Relaxed surfaces of MnLi14N5 (Cmcm)

Miller indices refer to the conventional cell with roughly a = 6.3 Å, b = 18.2 Å, c = 7.7 Å. A slab's termination, or an adsorbate's site, needn't be the most stable one. Unless it was free, the lattice is the bulk crystal's, which may come from another functional.

A (001) slab (112 Li, 8 Mn and 40 N atoms), relaxed in r2SCAN with the first 50 atoms held:
160
Lattice="9.629 0 0 -4.1245 11.91 0 0 0 29.7334" pbc="T T F"
Li 3.477 1.204 12.897
Mn 6.905 2.391 12.897
Li 0.609 3.545 12.897
Li 4.156 4.774 12.897
Li 7.511 5.936 12.897
Li 1.415 7.159 12.897
Mn 4.843 8.346 12.897
Li -1.454 9.5 12.897
Li 2.093 10.729 12.897
Li 5.449 11.891 12.897
N 0 0 14.825
Li 7.564 0.373 14.805
Li 5.486 0.781 14.768
N 3.437 1.19 14.818
Li 1.392 1.57 14.844
Li -0.677 1.956 14.825
N 6.867 2.378 14.798
Li 4.794 2.78 14.768
Li -1.385 3.999 14.825
Li 6.175 4.385 14.805
N 4.13 4.765 14.832
Li 0.003 5.582 14.844
N -2.062 5.955 14.825
Li 5.502 6.328 14.805
Li 3.424 6.736 14.768
N 1.375 7.145 14.818
Li -0.671 7.525 14.844
Li -2.74 7.911 14.825
N 4.805 8.333 14.798
Li 2.732 8.735 14.768
Li -3.447 9.954 14.825
Li 4.113 10.34 14.805
N 2.068 10.72 14.832
Li -2.06 11.537 14.844
Li 2.773 3.175 14.881
N 0.7 3.577 14.852
Li 2.08 5.174 14.881
Li 0.71 9.13 14.881
N -1.362 9.532 14.852
Li 0.018 11.129 14.881
Li 0.056 0.019 16.753
Li 3.411 1.181 16.753
Li 6.958 2.41 16.753
Mn 0.662 3.564 16.753
Li 4.09 4.751 16.753
Li -2.007 5.974 16.753
Li 1.349 7.136 16.753
Li 4.896 8.365 16.753
Mn -1.4 9.519 16.753
Li 2.027 10.706 16.753
N 1.639 4.95 8.659
N -0.325 10.856 8.656
Li 3.434 0.81 9.047
Li 3.545 4.673 9.016
Li 1.621 10.759 9.005
Li 7.282 2.454 9.113
Li -1.62 5.7 9.105
Li 1.308 6.803 9.075
Li 5.181 8.655 9.142
Li -3.934 11.769 9.063
Mn 0.657 3.724 9.201
Mn -1.368 9.669 9.186
Li 7.528 0.345 10.648
Li 2.075 5.223 10.672
Li 5.475 6.309 10.711
Li 0.048 11.173 10.667
Li 1.414 1.583 10.786
Li 4.81 2.757 10.776
Li 2.739 8.738 10.822
N 4.136 4.765 10.901
N -2.052 5.963 10.947
Li -0.661 7.539 10.86
N 2.075 10.715 10.947
N 0.036 0.01 10.964
N 3.436 1.232 10.976
N 6.897 2.388 10.996
N 0.661 3.538 10.989
Li 8.234 3.984 10.994
N 1.354 7.193 10.99
N 4.821 8.338 10.987
N -1.414 9.483 10.987
Li -3.444 9.972 11.012
Li 2.788 3.187 11.08
Li 6.15 4.394 11.068
Li 0.022 5.594 11.117
Li 6.876 7.859 11.083
Li 0.724 9.155 11.059
Li 4.085 10.37 11.119
Li -2.027 11.565 11.101
Li 5.498 0.775 11.214
Li 8.949 1.881 11.155
Li 3.422 6.735 11.179
Li 5.48 0.781 18.55
Li 8.916 1.911 18.54
Li 2.793 3.185 18.485
Li 6.159 4.388 18.549
Li 0.705 9.156 18.471
Li 4.115 10.367 18.549
N 0.704 3.569 18.643
Li 0.006 5.587 18.564
Li 3.414 6.749 18.599
Li 6.848 7.876 18.56
N -1.37 9.511 18.642
Li -2.025 11.538 18.557
N 3.442 1.216 18.73
Li 1.387 1.566 18.732
N 6.87 2.396 18.724
Li -1.382 3.997 18.692
N 4.125 4.765 18.724
N 7.557 5.941 18.67
N 1.372 7.165 18.676
Li -0.684 7.524 18.71
N 4.8 8.354 18.69
Li -3.438 9.956 18.681
N 2.07 10.714 18.722
N -4.121 11.906 18.666
Li 2.75 8.75 18.772
Li 4.816 2.785 18.902
Li 2.07 5.173 18.867
Li 5.464 6.325 18.893
Li 7.537 0.361 18.98
Li 0.022 11.122 19.019
Li 0.442 3.333 20.494
Li -1.642 9.231 20.507
Li 7.385 5.774 20.579
Li 1.348 7.452 20.558
Mn 4.899 8.497 20.621
Li -4.065 11.767 20.582
Li 3.381 1.492 20.654
Mn 7.055 2.538 20.662
Li 4.047 4.695 20.698
Li 2.122 10.451 20.677
Li -0.193 6.068 21.742
Li 5.471 0.592 21.754
Li 3.29 6.815 21.842
Li -1.906 11.684 21.924
Li 8.781 1.369 22.41
Li 6.588 7.417 22.412
Li 4.029 10.584 22.426
N 6.947 2.162 22.475
N -1.982 5.826 22.497
N 1.213 7.254 22.456
N 4.711 8.362 22.477
Li 0.652 9.165 22.517
N -3.824 11.781 22.486
N 3.494 1.267 22.569
Li 5.817 4.931 22.571
N 3.851 5.021 22.623
N 1.938 10.744 22.596
Li 3.09 3.238 22.742
Li 7.9 3.943 22.872
Li 6.052 9.908 22.927
Li 5.101 2.452 23.022
Li 2.711 8.791 22.972
Li 2.057 5.665 23.166
Li 0.222 11.543 23.343
Li 1.641 1.024 23.423
Li 6.896 0.397 23.472
Li -0.61 6.984 23.509
Li 4.533 6.688 23.606

A (001) slab (168 Li, 12 Mn and 60 N atoms), relaxed in r2SCAN with the first 50 atoms held:
240
Lattice="9.629 0 0 -4.1245 11.91 0 0 0 37.4453" pbc="T T F"
Li 0.056 0.019 16.753
Li 3.411 1.181 16.753
Li 6.958 2.41 16.753
Mn 0.662 3.564 16.753
Li 4.09 4.751 16.753
Li -2.007 5.974 16.753
Li 1.349 7.136 16.753
Li 4.896 8.365 16.753
Mn -1.4 9.519 16.753
Li 2.027 10.706 16.753
Li 2.773 3.175 18.624
Li 2.08 5.174 18.624
Li 0.71 9.13 18.624
Li 0.018 11.129 18.624
N 0 0 18.681
Li 7.564 0.373 18.7
Li 5.486 0.781 18.737
N 3.437 1.19 18.688
Li 1.392 1.57 18.661
Li -0.677 1.956 18.681
N 6.867 2.378 18.708
Li 4.794 2.78 18.737
N 0.7 3.577 18.654
Li -1.385 3.999 18.681
Li 6.175 4.385 18.7
N 4.13 4.765 18.674
Li 0.003 5.582 18.661
N -2.062 5.955 18.681
Li 5.502 6.328 18.7
Li 3.424 6.736 18.737
N 1.375 7.145 18.688
Li -0.671 7.525 18.661
Li -2.74 7.911 18.681
N 4.805 8.333 18.708
Li 2.732 8.735 18.737
N -1.362 9.532 18.654
Li -3.447 9.954 18.681
Li 4.113 10.34 18.7
N 2.068 10.72 18.674
Li -2.06 11.537 18.661
Li 3.477 1.204 20.609
Mn 6.905 2.391 20.609
Li 0.609 3.545 20.609
Li 4.156 4.774 20.609
Li 7.511 5.936 20.609
Li 1.415 7.159 20.609
Mn 4.843 8.346 20.609
Li -1.454 9.5 20.609
Li 2.093 10.729 20.609
Li 5.449 11.891 20.609
N 1.589 4.959 8.666
N -0.33 10.859 8.665
Li 3.509 4.67 8.984
Li 1.619 10.77 8.999
Li 3.424 0.811 9.054
Li 7.324 2.471 9.117
Li -1.563 5.682 9.111
Li 1.3 6.815 9.084
Li 5.21 8.688 9.141
Li -3.902 11.771 9.084
Mn 0.652 3.707 9.232
Mn -1.369 9.674 9.209
Li 7.535 0.35 10.632
Li 4.818 2.758 10.734
Li 2.076 5.232 10.669
Li 5.484 6.315 10.656
Li 0.057 11.184 10.67
Li 1.422 1.582 10.811
Li 2.75 8.746 10.804
N 4.145 4.77 10.853
N -2.043 5.965 10.94
Li -0.654 7.541 10.861
N 2.084 10.721 10.936
N 0.046 0.013 10.983
N 3.443 1.238 10.979
N 6.904 2.393 10.995
N 0.672 3.539 11.022
Li 8.247 3.986 11.019
Li 6.161 4.396 11.024
N 1.365 7.204 10.994
N 4.83 8.341 10.978
N -1.403 9.487 11.011
Li -3.431 9.975 11.038
Li 2.799 3.194 11.073
Li 6.883 7.859 11.097
Li 0.731 9.163 11.052
Li 4.097 10.376 11.118
Li -2.015 11.566 11.14
Li 5.507 0.783 11.225
Li 8.952 1.881 11.181
Li 0.034 5.6 11.173
Li 3.433 6.74 11.16
Li 4.197 4.773 12.833
Li 3.486 1.239 12.894
Mn 6.895 2.406 12.897
Li 0.634 3.517 12.944
Li 7.466 5.932 12.883
Li 1.44 7.213 12.901
Mn 4.837 8.331 12.888
Li -1.415 9.488 12.934
Li 2.109 10.718 12.876
Li 5.44 11.892 12.91
Li 7.56 0.365 14.729
Li 4.787 2.785 14.684
Li -1.378 4.006 14.748
Li 5.499 6.318 14.731
Li 2.729 8.741 14.703
N 9.627 0.002 14.829
N 3.438 1.193 14.819
Li 1.391 1.572 14.781
N 6.864 2.377 14.798
N 4.133 4.761 14.807
Li 2.084 5.17 14.784
N 7.563 5.957 14.818
Li 3.425 6.739 14.832
N 1.377 7.148 14.821
Li -0.671 7.528 14.769
N 4.805 8.33 14.79
Li -3.44 9.957 14.75
N 2.072 10.718 14.827
Li 0.022 11.126 14.787
Li 5.486 0.789 14.854
Li 8.94 1.952 14.894
N 0.702 3.577 14.86
Li 6.177 4.377 14.879
Li 0.005 5.591 14.912
Li 6.881 7.905 14.887
N -1.361 9.531 14.858
Li 4.117 10.336 14.876
Li -2.057 11.544 14.915
Li 2.781 3.172 14.961
Li 0.719 9.128 14.968
Li 5.486 0.776 22.407
Li 3.424 6.731 22.406
N 0.001 0 22.529
N 3.44 1.185 22.524
Li -0.668 1.958 22.477
N 6.868 2.378 22.506
Li 2.771 3.179 22.526
N 0.702 3.579 22.545
Li 6.169 4.391 22.458
Li 0.006 5.576 22.484
N -2.061 5.957 22.529
N 1.381 7.142 22.545
Li -2.728 7.913 22.477
N 4.807 8.333 22.512
Li 0.713 9.131 22.539
Li 4.108 10.345 22.454
Li -2.059 11.53 22.474
Li 7.562 0.378 22.585
Li 1.398 1.564 22.617
Li 4.798 2.778 22.565
Li 8.237 3.999 22.585
N 4.13 4.77 22.561
Li 5.502 6.335 22.586
Li -0.661 7.518 22.626
Li 2.739 8.731 22.574
N -1.36 9.532 22.55
Li 6.173 9.951 22.603
N 2.068 10.723 22.562
Li 0.023 11.134 22.645
Li 2.085 5.181 22.659
Li 0.04 0.018 24.446
Li 6.944 2.39 24.449
Mn 0.669 3.574 24.443
Li -2.011 5.969 24.447
Mn -1.379 9.53 24.448
Li 3.41 1.152 24.452
Li 4.068 4.786 24.499
Li 1.357 7.107 24.498
Li 4.871 8.338 24.472
Li 2.005 10.723 24.501
Li 8.904 1.917 26.241
Li 2.763 3.2 26.167
Li 6.171 4.414 26.247
Li 6.852 7.865 26.225
Li 0.728 9.139 26.204
Li 4.091 10.345 26.248
Li 5.47 0.795 26.314
N 0.688 3.555 26.334
Li 0.034 5.577 26.269
Li 3.414 6.738 26.299
N -1.359 9.524 26.341
Li -2.06 11.541 26.253
N 3.43 1.21 26.381
Li 1.372 1.568 26.41
N 6.857 2.399 26.391
Li -1.381 3.997 26.368
N 7.567 5.949 26.364
Li -0.678 7.518 26.441
N 4.805 8.351 26.439
Li 6.181 9.95 26.388
N 5.489 11.895 26.366
Li 4.806 2.798 26.484
N 4.127 4.763 26.452
N 1.376 7.168 26.466
N 2.057 10.721 26.459
Li 7.522 0.369 26.627
Li 2.749 8.744 26.64
Li 0.001 11.128 26.599
Li 5.48 6.316 26.711
Li 2.079 5.161 26.754
Li 0.406 3.268 28.199
Li -1.632 9.282 28.189
Li 3.399 1.505 28.263
Mn 6.96 2.551 28.322
Li -1.988 5.804 28.284
Li 5.334 11.724 28.278
Li 4.188 4.493 28.4
Li 1.303 7.453 28.385
Mn 4.999 8.499 28.374
Li 1.979 10.65 28.426
Li 1.881 0.102 29.453
Li 5.348 0.867 29.55
Li 3.406 6.545 29.467
Li 0.173 5.715 29.648
Li 8.646 1.459 30.105
Li 6.096 4.631 30.137
Li 6.727 7.322 30.11
N 3.275 1.307 30.162
N 6.773 2.413 30.178
Li 2.713 3.22 30.227
N -1.752 5.825 30.189
N 4.893 8.119 30.186
N -4.041 11.783 30.196
N 4.005 4.794 30.316
N 1.439 7.225 30.297
Li 3.757 10.892 30.284
N 1.79 10.987 30.347
Li 1.036 9.201 30.479
Li 8.119 3.951 30.627
Li 5.842 9.901 30.581
Li 4.772 2.842 30.682
Li 3.048 8.406 30.737
Li -0.003 11.633 30.886
Li 2.297 5.598 31.077
Li -0.42 6.984 31.129
Li 1.447 1.044 31.203
Li 4.843 6.357 31.182
Li 6.596 0.744 31.315

A (113) slab (168 Li, 12 Mn and 60 N atoms), relaxed in r2SCAN with the first 95 atoms held:
240
Lattice="9.629 0 0 3.4423 19.4585 0 0 0 28.328" pbc="T T F"
Mn 6.905 7.544 11.39
Li 3.424 12.274 11.386
N 2.762 2.391 11.485
Li 4.835 2.01 11.617
Li 5.502 11.915 11.582
Li 11.656 16.706 11.635
N 7.567 11.58 11.747
Li 6.856 1.692 11.878
Li 3.477 6.454 11.86
Li 9.632 11.245 11.913
N 8.929 1.311 12.01
Li 2.08 10.886 12.109
Mn 8.229 15.616 12.105
Li 1.385 0.913 12.152
N 4.13 10.49 12.225
Li 3.454 0.551 12.287
Li 9.573 5.331 12.345
Li 6.175 10.131 12.352
N 5.499 0.213 12.462
Li 8.244 9.785 12.523
Li 4.896 14.557 12.563
N 10.329 9.408 12.715
Li 10.991 19.315 12.67
Li 6.218 4.264 12.806
Li 3.44 18.926 12.797
Li 2.773 9.051 12.901
N 5.505 18.576 12.928
Li 4.794 8.642 12.954
Li 10.978 13.429 13.049
N 6.867 8.285 13.14
Li 7.569 18.225 13.058
Li 9.647 17.837 13.185
Li 2.671 3.136 13.293
Li 8.952 7.908 13.332
N 11.697 17.48 13.393
Li 1.392 7.562 13.503
Li 7.622 12.362 13.51
N 3.437 7.203 13.63
Li 4.113 17.142 13.568
Mn 8.967 2.077 13.75
Li 5.486 6.807 13.746
Li 6.182 16.78 13.703
N 8.267 16.382 13.845
Li 7.564 6.448 13.942
Li 4.09 11.239 13.995
Li 10.339 16.001 13.977
N 9.629 6.113 14.108
Li 5.539 0.987 14.22
Li 12.361 15.683 14.238
Li 2.065 5.778 14.273
N 4.805 15.302 14.37
Li 4.143 5.419 14.469
Mn 10.291 10.149 14.465
Li 6.889 14.904 14.513
N 6.192 5.023 14.585
Li 8.959 14.542 14.648
Li 8.237 4.664 14.712
Li 5.449 19.322 14.705
N 11.004 14.204 14.822
Li 10.306 4.317 14.883
Li 6.958 9.089 14.923
Li 3.424 13.848 15.03
N 2.762 3.94 15.075
Li 5.502 13.459 15.158
Li 11.723 18.255 15.166
Li 6.856 3.175 15.314
Li 4.835 3.583 15.261
N 7.567 13.108 15.288
Li 3.411 7.962 15.41
Li 9.632 12.758 15.418
N 8.929 2.818 15.5
Li 11.709 12.369 15.545
Li 1.385 2.441 15.693
Li 8.175 17.128 15.653
N 4.13 12.013 15.753
Li 3.454 2.095 15.863
Li 9.685 6.895 15.87
Li 6.175 11.674 15.928
N 5.499 1.736 15.99
Li 7.549 1.34 16.106
Li 8.244 11.313 16.063
Mn 4.843 16.068 16.11
N 10.329 10.914 16.205
Li 9.627 0.98 16.302
Li 2.773 10.534 16.337
Li 6.152 5.771 16.355
N 2.062 0.646 16.468
Li 4.127 0.311 16.633
Li 4.794 10.216 16.598
Li 11.044 14.978 16.58
N 6.867 9.835 16.73
Mn 2.724 4.682 16.825
Li 9.647 19.41 16.829
Li 8.952 9.437 16.873
N 11.697 19.014 16.946
Li 6.179 0.735 5.915
Li 6.368 3.478 6.702
Li 10.084 12.463 6.776
Li 3.058 12.039 6.947
Li 3.944 2.059 7.227
Li 9.08 16.992 7.33
N 6.042 1.786 7.395
Mn 10.112 6.657 7.51
Li 0.958 0.943 7.576
Li 6.728 11.662 7.643
Li 7.99 1.534 7.69
Li 5.233 10.004 7.709
N 11.119 11.277 7.745
Li 5.581 15.974 7.807
Li 7.039 6.31 7.857
Li 9.299 10.371 7.85
N 4.78 12.029 7.876
Li 2.011 9.299 8.001
N 2.823 0.712 8.149
Li 4.857 0.387 8.222
N 7.434 10.021 8.281
Li 11.654 14.871 8.251
N 8.991 0.034 8.397
Li 3.244 4.881 8.417
Li 10.437 19.197 8.402
Li 6.841 18.363 8.592
Li 3.371 10.828 8.745
Li 8.124 14.182 8.675
Li 9.848 3.97 8.799
N 4.023 8.932 8.839
N 8.891 18.05 8.838
Li 4.664 18.652 8.805
Li 8.376 8.422 8.85
Mn 4.879 13.363 8.929
Li 12.081 17.618 8.879
N 10.311 7.69 9.048
Li 6.165 8.742 9.075
Li 6.002 2.676 9.201
Li 4.733 7.138 9.339
Li 2.707 7.568 9.26
N 5.641 16.971 9.38
Li 10.872 12.027 9.463
Li 7.66 16.677 9.618
Mn 2.686 1.728 9.663
N 6.87 6.795 9.664
Li 9.924 16.613 9.671
Li 4.005 16.046 9.846
Li 8.908 6.437 9.924
N 11.715 15.867 9.855
Li 1.403 6.024 10.024
Li 7.527 10.813 9.99
N 3.415 5.659 10.122
Li 9.003 0.686 10.177
Li 7.535 4.862 10.235
Li 5.465 5.363 10.315
Li 6.154 15.292 10.281
N 8.247 14.831 10.419
Li 10.315 14.56 10.544
N 9.623 4.578 10.584
Li 4.176 9.528 10.596
Li 2.799 14.169 10.633
Li 2.078 4.22 10.746
N 4.844 13.671 10.742
Li 8.886 18.886 10.657
Li 4.142 3.84 10.807
Li 10.315 8.722 10.802
N 6.174 3.456 10.998
Li 6.911 13.345 10.96
Li 5.626 17.834 11.135
Li 8.216 3.181 11.223
Li 8.973 13.035 11.176
N 11.021 12.688 11.274
Li 0.666 2.799 11.356
Li 11.013 9.005 16.835
Li 7.492 13.758 17.133
Li 4.124 18.661 17.056
Li 5.483 8.315 17.232
N 3.443 8.748 17.164
Li 7.57 7.945 17.311
Li 6.179 18.296 17.283
Li 8.919 3.551 17.473
N 9.614 7.68 17.531
N 8.223 18.023 17.467
Li 5.462 2.738 17.629
Li 4.152 12.757 17.559
Li 12.368 17.164 17.64
Li 10.226 17.446 17.633
N 4.837 16.807 17.818
Li 4.146 6.862 17.861
Li 9.982 11.7 17.938
Li 7.051 16.303 17.931
Li 2.075 7.438 17.966
N 6.199 6.619 18.053
Li 2.114 1.453 18.204
Li 8.221 6.25 18.212
Li 10.355 5.893 18.316
N 11.088 15.79 18.335
N 2.764 5.498 18.536
Li 3.31 15.208 18.499
Mn 6.92 10.172 18.626
Li 9.266 15.327 18.558
Li 5.479 14.97 18.653
Li 8.388 0.188 18.772
Li 4.919 5.157 18.874
N 7.482 14.571 18.938
Li 3.854 9.28 18.969
Li 6.937 4.785 19.13
Li 3.46 3.595 19.206
N 8.999 4.703 19.255
Li 9.354 8.277 19.326
Li 1.885 10.524 19.293
N 4.164 13.614 19.341
Mn 8.211 18.307 19.273
Li 6.315 1.447 19.439
N 5.64 3.354 19.394
Li 6.172 13.087 19.433
Li 11.554 13.471 19.359
Li 1.263 3.886 19.468
Li 4.96 17.464 19.558
Li 6.583 7.588 19.697
Li 8.798 13.229 19.684
N 10.274 11.96 19.803
N 2.211 2.241 19.906
Li 4.029 11.786 20.003
Li 11.158 16.608 20.013
N 7.379 9.367 20.249
N 4.865 0.22 20.273
Li 0.342 1.877 20.347
Li 2.27 6.123 20.313
Li 4.41 2.214 20.434
Li 7.561 2.964 20.395
Li 8.801 10.812 20.389
Li 7.432 15.702 20.43
Li 2.909 0.578 20.519
N 8.145 1.008 20.472
N 3.291 10.079 20.598
Mn 9.272 5.747 20.683
N 10.236 7.206 20.821
Li 5.299 9.781 21.013
Li 4.068 14.504 20.951
Li 6.577 0.174 21.211
Li 2.084 8.625 21.16
Li 11.515 11.395 21.24
Li 12.604 19.264 21.447
Li 8.438 8.226 21.459

A (113) slab (168 Li, 12 Mn and 60 N atoms, net moment 0.8 μB), relaxed in r2SCAN with the first 95 atoms held:
240
Lattice="9.629 0 0 3.4423 19.4585 0 0 0 28.328" pbc="T T F"
Mn 6.905 7.544 11.39
Li 3.424 12.274 11.386
N 2.762 2.391 11.485
Li 4.835 2.01 11.617
Li 5.502 11.915 11.582
Li 11.656 16.706 11.635
N 7.567 11.58 11.747
Li 6.856 1.692 11.878
Li 3.477 6.454 11.86
Li 9.632 11.245 11.913
N 8.929 1.311 12.01
Li 2.08 10.886 12.109
Mn 8.229 15.616 12.105
Li 1.385 0.913 12.152
N 4.13 10.49 12.225
Li 3.454 0.551 12.287
Li 9.573 5.331 12.345
Li 6.175 10.131 12.352
N 5.499 0.213 12.462
Li 8.244 9.785 12.523
Li 4.896 14.557 12.563
N 10.329 9.408 12.715
Li 10.991 19.315 12.67
Li 6.218 4.264 12.806
Li 3.44 18.926 12.797
Li 2.773 9.051 12.901
N 5.505 18.576 12.928
Li 4.794 8.642 12.954
Li 10.978 13.429 13.049
N 6.867 8.285 13.14
Li 7.569 18.225 13.058
Li 9.647 17.837 13.185
Li 2.671 3.136 13.293
Li 8.952 7.908 13.332
N 11.697 17.48 13.393
Li 1.392 7.562 13.503
Li 7.622 12.362 13.51
N 3.437 7.203 13.63
Li 4.113 17.142 13.568
Mn 8.967 2.077 13.75
Li 5.486 6.807 13.746
Li 6.182 16.78 13.703
N 8.267 16.382 13.845
Li 7.564 6.448 13.942
Li 4.09 11.239 13.995
Li 10.339 16.001 13.977
N 9.629 6.113 14.108
Li 5.539 0.987 14.22
Li 12.361 15.683 14.238
Li 2.065 5.778 14.273
N 4.805 15.302 14.37
Li 4.143 5.419 14.469
Mn 10.291 10.149 14.465
Li 6.889 14.904 14.513
N 6.192 5.023 14.585
Li 8.959 14.542 14.648
Li 8.237 4.664 14.712
Li 5.449 19.322 14.705
N 11.004 14.204 14.822
Li 10.306 4.317 14.883
Li 6.958 9.089 14.923
Li 3.424 13.848 15.03
N 2.762 3.94 15.075
Li 5.502 13.459 15.158
Li 11.723 18.255 15.166
Li 6.856 3.175 15.314
Li 4.835 3.583 15.261
N 7.567 13.108 15.288
Li 3.411 7.962 15.41
Li 9.632 12.758 15.418
N 8.929 2.818 15.5
Li 11.709 12.369 15.545
Li 1.385 2.441 15.693
Li 8.175 17.128 15.653
N 4.13 12.013 15.753
Li 3.454 2.095 15.863
Li 9.685 6.895 15.87
Li 6.175 11.674 15.928
N 5.499 1.736 15.99
Li 7.549 1.34 16.106
Li 8.244 11.313 16.063
Mn 4.843 16.068 16.11
N 10.329 10.914 16.205
Li 9.627 0.98 16.302
Li 2.773 10.534 16.337
Li 6.152 5.771 16.355
N 2.062 0.646 16.468
Li 4.127 0.311 16.633
Li 4.794 10.216 16.598
Li 11.044 14.978 16.58
N 6.867 9.835 16.73
Mn 2.724 4.682 16.825
Li 9.647 19.41 16.829
Li 8.952 9.437 16.873
N 11.697 19.014 16.946
Li 6.167 0.547 6.08
Li 6.433 3.432 6.624
Li 10.146 12.524 6.804
Li 3.069 12.106 6.983
Li 3.975 2.021 7.204
Li 9.1 16.935 7.343
N 6.039 1.803 7.407
Mn 10.126 6.73 7.511
Li 0.966 0.916 7.557
Li 6.745 11.668 7.645
Li 7.976 1.506 7.731
Li 5.248 10.006 7.715
N 11.131 11.264 7.745
Li 9.293 10.4 7.817
Li 5.512 15.957 7.805
Li 7.077 6.331 7.863
N 4.801 12.01 7.903
Li 2.04 9.319 7.967
N 2.838 0.715 8.166
Li 11.752 14.921 8.244
Li 4.887 0.415 8.317
N 7.437 10.007 8.281
N 9.021 0.032 8.419
Li 3.224 4.831 8.444
Li 6.861 18.338 8.527
Li 10.5 19.105 8.484
Li 3.377 10.824 8.736
Li 8.175 14.202 8.663
Li 9.82 3.979 8.808
N 4.025 8.915 8.834
N 8.899 18.05 8.824
Li 4.714 18.68 8.85
Li 8.377 8.435 8.866
Mn 4.865 13.361 8.928
Li 12.222 17.585 8.894
N 10.311 7.664 9.052
Li 6.166 8.733 9.075
Li 6.019 2.712 9.189
Li 4.737 7.132 9.339
Li 2.713 7.561 9.259
N 5.642 16.976 9.38
Li 10.879 12.028 9.458
Mn 2.666 1.779 9.639
Li 7.664 16.678 9.614
N 6.86 6.775 9.669
Li 9.96 16.628 9.658
Li 8.896 6.42 9.919
N 11.732 15.88 9.874
Li 4.037 15.986 9.89
Li 1.398 6.008 10.024
Li 7.531 10.81 9.989
N 3.405 5.648 10.121
Li 9.004 0.674 10.197
Li 7.524 4.87 10.282
Li 5.457 5.363 10.319
Li 6.178 15.282 10.262
N 8.247 14.829 10.419
Li 10.316 14.569 10.526
N 9.621 4.567 10.591
Li 4.178 9.53 10.591
Li 2.787 14.16 10.632
N 4.841 13.682 10.741
Li 8.883 18.845 10.679
Li 4.14 3.847 10.835
Li 2.067 4.222 10.772
Li 10.302 8.723 10.812
Li 6.913 13.337 10.944
N 6.167 3.46 10.995
Li 5.637 17.806 11.146
Li 8.217 3.167 11.214
Li 8.978 13.039 11.178
N 11.02 12.684 11.276
Li 0.659 2.801 11.38
Li 11.013 9.01 16.844
Li 7.49 13.766 17.131
Li 4.124 18.661 17.055
Li 5.481 8.315 17.233
N 3.444 8.754 17.163
Li 7.571 7.943 17.304
Li 6.179 18.3 17.288
Li 8.936 3.556 17.472
N 9.613 7.687 17.529
N 8.225 18.017 17.464
Li 5.455 2.742 17.631
Li 4.15 12.764 17.558
Li 12.367 17.163 17.644
Li 10.228 17.444 17.63
N 4.837 16.807 17.819
Li 4.15 6.852 17.851
Li 2.079 7.424 17.947
Li 9.987 11.707 17.933
Li 7.047 16.31 17.933
N 6.203 6.629 18.052
Li 2.111 1.462 18.204
Li 8.221 6.257 18.219
Li 10.358 5.879 18.3
N 11.089 15.778 18.334
N 2.765 5.5 18.534
Li 3.312 15.211 18.497
Mn 6.914 10.174 18.628
Li 9.257 15.343 18.55
Li 5.48 14.977 18.651
Li 8.385 0.189 18.773
Li 4.918 5.154 18.878
N 7.481 14.569 18.938
Li 3.843 9.268 18.973
Li 6.942 4.782 19.133
Li 3.453 3.593 19.197
N 9.001 4.714 19.261
Li 9.37 8.273 19.326
Li 1.883 10.525 19.29
Li 11.542 13.489 19.348
N 4.167 13.615 19.342
Mn 8.224 18.308 19.271
Li 6.315 1.453 19.444
N 5.645 3.355 19.399
Li 1.259 3.881 19.474
Li 6.167 13.111 19.452
Li 4.937 17.465 19.562
Li 6.587 7.588 19.701
Li 8.806 13.243 19.682
N 10.268 11.959 19.798
N 2.208 2.238 19.913
Li 4.016 11.796 20.007
Li 11.123 16.608 20.011
N 4.861 0.224 20.267
Li 2.267 6.129 20.305
N 7.364 9.381 20.259
Li 0.346 1.863 20.36
Li 4.407 2.219 20.437
Li 7.559 2.96 20.408
Li 8.8 10.813 20.394
Li 7.449 15.713 20.43
Li 2.91 0.578 20.522
N 8.144 1.004 20.476
N 3.291 10.086 20.597
Mn 9.273 5.761 20.684
N 10.238 7.22 20.831
Li 4.055 14.527 20.944
Li 5.293 9.78 21.022
Li 6.574 0.157 21.204
Li 2.086 8.629 21.166
Li 11.51 11.402 21.239
Li 12.592 19.246 21.447
Li 8.436 8.236 21.46
